Relaxed structures: amorphous Fe71Co15B14

A learned potential made each cell by melting and quenching, and DFT then relaxed it at 0 K.

A cell of the glass, with its volume free (B14Co14Fe69), relaxed in r2SCAN:
97
Lattice="10.19 0 0 0 10.19 0 0 0 10.19" pbc="T T T"
Fe 10.171 9.782 0.12
Co 2.189 1.289 0.173
Fe 7.796 5.482 0.3
Fe 2.718 6.544 0.399
Fe 1.983 3.882 0.455
Fe 9.663 3.969 0.708
Fe 4.064 2.634 1.107
Fe 6.984 7.519 1.126
Fe 8.484 1.148 1.188
Fe 0.783 7.7 1.151
Fe 4.149 0.232 1.307
Fe 5.889 4.49 1.32
B 0.603 1.271 1.414
B 3.585 8.378 1.436
Fe 4.832 6.781 1.926
Fe 6.295 2.067 1.953
Co 9.135 6.312 1.962
Fe 8.738 8.798 2.024
Fe 1.952 9.72 1.953
Fe 6.394 9.733 2.21
Fe 1.025 5.332 2.285
B 7.039 5.967 2.399
Fe 3.407 4.748 2.462
Fe 7.957 3.977 2.649
Fe 2.233 2.136 2.677
Fe 10.103 2.84 2.748
B 4.958 3.347 2.903
Fe 2.547 7.268 2.864
Fe 10.165 0.223 3.049
Fe 4.166 8.943 3.497
Fe 8.093 1.239 3.599
Fe 4.399 1.322 3.64
Fe 0.251 7.826 3.6
Fe 5.917 5.027 3.753
Fe 6.22 7.714 3.767
Fe 8.164 6.549 4.13
Fe 2.205 0.198 4.153
Co 9.8 4.883 4.322
Co 6.411 2.663 4.39
Fe 1.742 3.975 4.379
Fe 8.368 9.167 4.441
B 8.622 2.994 4.524
Fe 4.043 6.281 4.563
Fe 4.094 3.647 4.746
Co 1.614 6.265 4.734
B 7.736 4.519 4.846
Fe 6.086 0.03 4.86
Fe 0.444 1.929 4.917
B 2.718 2.077 4.894
Fe 2.276 8.471 5.432
B 3.952 9.98 5.388
Co 0.116 9.824 5.634
Fe 4.984 8.219 5.843
B 2.753 4.968 5.934
Fe 9.886 7.491 5.916
Fe 6.034 5.975 6.028
Fe 7.967 1.149 6.19
Fe 4.706 1.711 6.265
Fe 7.348 8.161 6.257
Fe 9.426 3.582 6.372
Co 8.316 5.793 6.44
Fe 2.357 0.694 6.496
Fe 6.827 3.616 6.496
Fe 2.18 3.095 6.642
Co 3.038 6.758 6.75
Fe 0.713 5.462 6.851
Fe 4.516 4.411 7.106
Fe 0 1.562 7.3
Fe 3.591 8.905 7.614
Fe 9.101 9.083 7.761
Fe 6.149 9.735 7.833
B 8.29 2.68 7.893
B 9.432 6.769 7.913
Fe 6.073 2.171 8.145
Fe 1.239 7.623 8.242
B 1.887 1.783 8.348
Fe 4.734 6.771 8.309
Co 1.224 10.029 8.346
Fe 8.789 4.684 8.448
Co 2.564 5.253 8.414
Co 0.846 3.648 8.483
Fe 7.17 7.131 8.496
Fe 8.157 0.874 8.774
Fe 3.602 2.965 8.763
Co 6.23 4.703 8.771
Fe 3.908 0.658 8.851
Fe 10.184 1.949 9.67
Fe 0.498 5.785 9.694
Fe 9.11 7.549 9.835
Fe 2.584 8.973 9.889
Fe 7.614 2.995 10
B 5.509 3.08 9.955
Co 4.207 4.929 10.028
Fe 5.07 8.523 10.021
Co 7.576 9.279 10.008
Fe 6.031 0.837 10.148
B 5.794 6.326 10.082

A cell of the glass, with its volume free (B14Co16Fe73), relaxed in r2SCAN:
103
Lattice="10.4109 0 0 0 10.4109 0 0 0 10.4109" pbc="T T T"
B 5.976 1.968 0.058
B 1.137 5.353 0.106
Fe 9.086 0.162 0.292
Fe 0.208 1.994 0.309
Co 7.915 2.307 0.291
Fe 7.77 8.396 0.257
Fe 8.071 5.868 0.366
Fe 6.24 3.994 0.479
Fe 2.516 0.897 0.646
Fe 5.838 6.586 0.644
Fe 6.627 0.253 1.046
Co 3.73 7.582 1.042
Fe 10.073 8.278 1.052
B 0.571 3.99 1.335
Co 4.323 9.888 1.314
Co 4.5 1.847 1.476
Fe 8.71 3.932 1.742
Fe 10.237 5.985 1.689
Fe 2.056 9.062 1.717
Fe 2.19 5.299 1.837
Fe 0.464 0.3 2.111
Fe 4.311 4.094 2.095
Fe 2.052 2.752 2.278
Fe 5.992 8.421 2.256
Fe 7.98 7.143 2.384
Fe 8.422 9.532 2.432
Fe 8.888 1.637 2.613
Fe 6.459 2.548 2.588
Fe 6.619 5.144 2.57
Fe 4.433 6.403 2.906
B 0.231 8.834 2.999
Fe 3.014 0.484 3.092
Fe 1.727 7.14 3.182
B 8.809 5.397 3.318
Fe 5.724 0.205 3.389
Fe 0.173 4.083 3.416
Co 3.816 8.679 3.471
Fe 4.039 2.394 4.031
Fe 2.754 4.688 4.013
Fe 1.122 1.571 4.066
Fe 9.863 7.192 4.055
Fe 7.797 3.663 4.197
Fe 9.665 10.24 4.279
Fe 1.627 9.302 4.523
Co 7.333 6.278 4.581
Fe 7.59 1.06 4.744
Fe 7.84 8.675 4.653
Fe 5.146 4.825 4.756
Co 3.316 6.827 4.999
Fe 5.508 8.077 4.957
Co 9.652 2.333 5.08
Fe 9.389 4.988 5.329
Fe 4.376 0.012 5.398
B 6.355 9.925 5.529
Co 5.891 2.744 5.569
Fe 1.289 3.751 5.564
B 0.513 0.377 5.714
B 3.519 3.416 5.787
Fe 1.078 6.324 5.766
Fe 2.454 1.248 6.005
Fe 10.234 8.656 6.11
B 3.003 5.08 6.243
B 6.962 7.191 6.361
Fe 3.053 8.652 6.496
Fe 6.97 5.022 6.598
Fe 8.099 2.877 6.671
Fe 4.969 6.57 6.765
Fe 9.094 0.386 6.885
Fe 8.982 6.772 6.937
Co 7.606 9.018 6.906
Co 6.591 0.924 7.01
Fe 0.398 1.988 7.119
B 2.798 6.64 7.069
Fe 4.397 1.848 7.226
Fe 4.691 4.252 7.356
Fe 10.176 4.411 7.462
Fe 1.222 10.034 7.51
B 3.402 0.024 7.569
Co 2.44 3.37 7.609
Fe 5.251 9.296 7.551
Co 1.223 7.698 8.008
Fe 6.443 2.772 8.526
Fe 6.982 7.33 8.544
Fe 1.88 5.397 8.553
Fe 9.062 2.263 8.746
Fe 8.082 4.71 8.674
Fe 9.438 8.887 8.661
B 10.256 0.591 8.77
Fe 2.235 1.385 8.785
B 0.763 3.095 8.826
Fe 3.946 7.171 8.803
Co 5.802 5.304 9.05
Fe 7.266 10.306 9.03
Fe 9.878 6.567 9.328
Fe 4.774 0.643 9.364
Fe 3.042 9.285 9.427
Fe 4.254 3.029 9.619
Co 9.97 4.24 10.014
Fe 5.48 8.754 10.033
Co 0.871 9.849 10.029
Fe 2.095 3.488 10.369
Fe 3.764 5.33 10.382
Fe 1.676 7.286 10.363

A cell of the glass, with its volume free (B14Co14Fe69), relaxed in r2SCAN:
97
Lattice="10.1808 0 0 0 10.1808 0 0 0 10.1808" pbc="T T T"
Co 0.57 2.932 0.286
Fe 9.077 0.341 0.365
Co 7.071 3.761 0.369
Fe 4.069 6.166 0.36
Fe 5.835 7.926 0.501
Fe 2.5 9.755 0.723
Fe 2.781 2.058 0.863
Fe 1.584 7.167 0.85
B 0.576 9.345 0.869
B 6.008 5.613 1.116
Fe 9.326 7.934 1.064
B 3.794 8.113 1.149
Fe 4.779 10.117 1.079
Fe 2.339 4.581 1.336
Fe 9.635 5.169 1.337
Fe 4.787 4.001 1.533
Fe 6.656 1.838 1.722
Fe 8.999 2.642 1.818
Fe 7.174 9.454 1.832
Co 0.794 0.965 1.919
B 4.6 1.88 1.984
Co 7.399 7.006 2.077
Fe 7.422 4.536 2.481
B 3.439 9.124 2.546
B 3.385 2.963 2.713
Fe 3.087 6.917 2.825
Co 1.046 5.69 2.895
Fe 1.327 8.657 2.879
Fe 9.404 9.754 2.915
Fe 2.973 0.882 3.004
Fe 1.262 3.036 2.998
Fe 5.17 8.067 2.952
Fe 5.531 5.725 3.352
Fe 9.498 7.177 3.37
Fe 5.216 0.234 3.518
B 7.842 2.883 3.673
Fe 5.495 2.986 3.65
Fe 3.281 4.741 3.724
Fe 7.472 0.87 3.771
B 7.655 6.187 3.985
Fe 9.67 1.726 4.064
Fe 9.436 4.42 4.109
Fe 7.202 8.395 4.151
B 1.432 4.427 4.56
Fe 3.127 8.892 4.661
Fe 1.523 0.681 4.826
Fe 1.58 6.533 4.875
Fe 3.099 2.661 4.966
Fe 7.194 4.429 4.99
B 5.293 8.698 5.017
Fe 4.008 6.756 5.172
Fe 0.638 8.622 5.38
Fe 8.733 9.759 5.42
Fe 4.823 4.511 5.536
Fe 8.806 6.918 5.595
Co 4.047 0.597 5.716
Fe 6.289 6.618 5.749
Co 6.406 0.156 5.806
Fe 0.563 3.034 5.812
Fe 8.192 2.238 5.943
Co 5.827 2.357 5.907
Fe 2.486 4.71 6.417
Fe 0.168 0.649 6.781
Fe 8.979 4.415 6.817
Co 2.45 7.528 6.894
Fe 7.129 8.515 6.945
Fe 0.456 6.306 6.999
Fe 4.654 8.518 6.955
Co 2.175 2.038 7.255
Fe 6.532 4.639 7.329
Fe 2.44 9.827 7.285
Fe 4.325 3.057 7.521
Fe 9.557 8.557 7.537
Fe 4.195 5.812 7.59
Co 8.136 6.451 7.777
Fe 8.077 0.392 7.878
Fe 4.964 0.627 8.041
Fe 0.853 4.136 8.07
Fe 9.559 2.234 8.24
Fe 6.873 2.526 8.28
Fe 5.928 6.952 8.511
Fe 2.155 6.193 8.833
B 5.787 9.01 8.773
B 3.234 1.671 8.973
Co 1.144 8.63 9.043
Fe 3.663 8.224 9.196
Fe 2.982 3.895 9.306
Fe 8.94 4.188 9.323
Co 5.374 4.59 9.336
Fe 9.928 6.558 9.305
Fe 1.17 0.888 9.355
Fe 7.884 8.471 9.387
Co 6.664 0.372 9.807
B 8.106 2.082 9.993
Fe 4.973 2.229 9.976
B 0.917 4.919 9.996
Fe 7.615 6.073 10.102

A cell of the glass, with its volume free (B14Co16Fe73), relaxed in r2SCAN:
103
Lattice="10.4134 0 0 0 10.4134 0 0 0 10.4134" pbc="T T T"
Fe 6.884 2.112 0.099
Fe 7.954 5.968 0.074
B 3.323 7.111 0.099
Co 4.862 8.973 0.256
B 8.842 9.875 0.254
Co 1.299 4.413 0.484
Fe 3.919 5.026 0.692
Fe 9.276 7.889 0.707
Co 6.904 10.271 0.742
Fe 0.4 9.95 0.9
Fe 1.06 1.836 1.083
Fe 2.6 8.86 1.087
Fe 4.779 0.971 1.229
Co 3.148 2.706 1.377
Fe 9.018 1.317 1.491
Fe 9.983 5.639 1.455
Fe 6.709 7.886 1.513
Fe 5.389 3.296 1.578
Co 7.932 3.656 1.629
Co 2.068 6.469 1.691
Fe 4.329 7.168 1.859
Fe 6.367 5.551 1.976
Fe 8.494 9.476 2.376
Fe 2.632 0.415 2.476
Fe 10.285 3.394 2.462
Fe 0.5 8.032 2.573
Fe 6.683 1.328 2.66
Fe 5.21 9.487 2.673
Co 2.089 4.307 2.754
Fe 8.463 6.992 2.94
Fe 0.228 0.16 3.354
Co 4.495 4.958 3.4
Fe 6.523 3.661 3.662
Co 0.42 5.809 3.699
Fe 3.107 8.739 3.656
Fe 1.758 2.15 3.817
Fe 4.185 2.637 3.768
Fe 8.677 4.771 3.77
Fe 5.385 7.225 3.85
Fe 8.625 2.388 3.942
Co 2.701 6.536 4.082
B 9.474 8.712 4.082
B 6.193 10.355 4.289
Fe 8.275 0.176 4.493
Fe 7.296 8.505 4.475
Fe 4.106 0.45 4.75
B 5.205 9.014 4.846
Fe 0.374 3.784 5.012
Fe 6.828 5.661 5.035
Fe 1.056 7.957 5.02
Fe 6.258 1.819 5.092
Fe 2.692 4.358 5.136
Fe 1.9 10.312 5.266
B 5.222 3.95 5.371
Fe 9.061 7.016 5.4
Fe 10.377 1.421 5.459
B 0.626 5.908 5.702
Fe 4.427 5.904 5.664
B 9.148 2.966 5.869
Fe 9.979 9.513 5.989
Fe 7.321 3.578 6.106
Co 3.677 8.583 6.151
Fe 6.151 7.563 6.317
Fe 2.122 2.288 6.42
Fe 5.872 10.303 6.451
Fe 9.218 4.94 6.59
Fe 8.135 1.211 6.686
Fe 4.52 2.269 6.652
Fe 2.352 6.653 6.738
B 1.031 0.569 7.031
Fe 1.164 4.602 7.258
Fe 8.111 8.912 7.324
Fe 3.503 4.292 7.413
Fe 10.387 7.094 7.426
Fe 3.233 0.305 7.539
Fe 5.839 4.729 7.522
Fe 1.487 8.971 7.517
B 9.789 0.399 7.63
Fe 10.168 2.658 7.683
Fe 7.691 6.316 7.929
Co 4.454 6.657 7.86
Co 6.406 2.122 8.009
B 6.973 0.028 8.218
Fe 5.502 8.771 8.198
Fe 8.078 3.691 8.689
Co 3.248 8.394 8.936
Fe 9.952 9.162 8.996
Fe 0.842 0.878 9.051
Fe 1.927 3.009 9.134
B 4.494 4.969 9.094
Fe 10.088 5.176 9.14
B 9.169 7.255 9.117
Fe 5.189 0.467 9.2
Fe 8.554 0.914 9.225
Fe 2.488 5.689 9.174
Fe 4.422 2.806 9.525
Fe 7.422 8.525 9.61
B 1.557 9.392 9.637
Co 6.247 4.388 9.969
Fe 5.52 6.716 9.964
Fe 0.965 7.37 10.074
Fe 2.883 0.608 10.192
Co 9.731 3.005 10.281
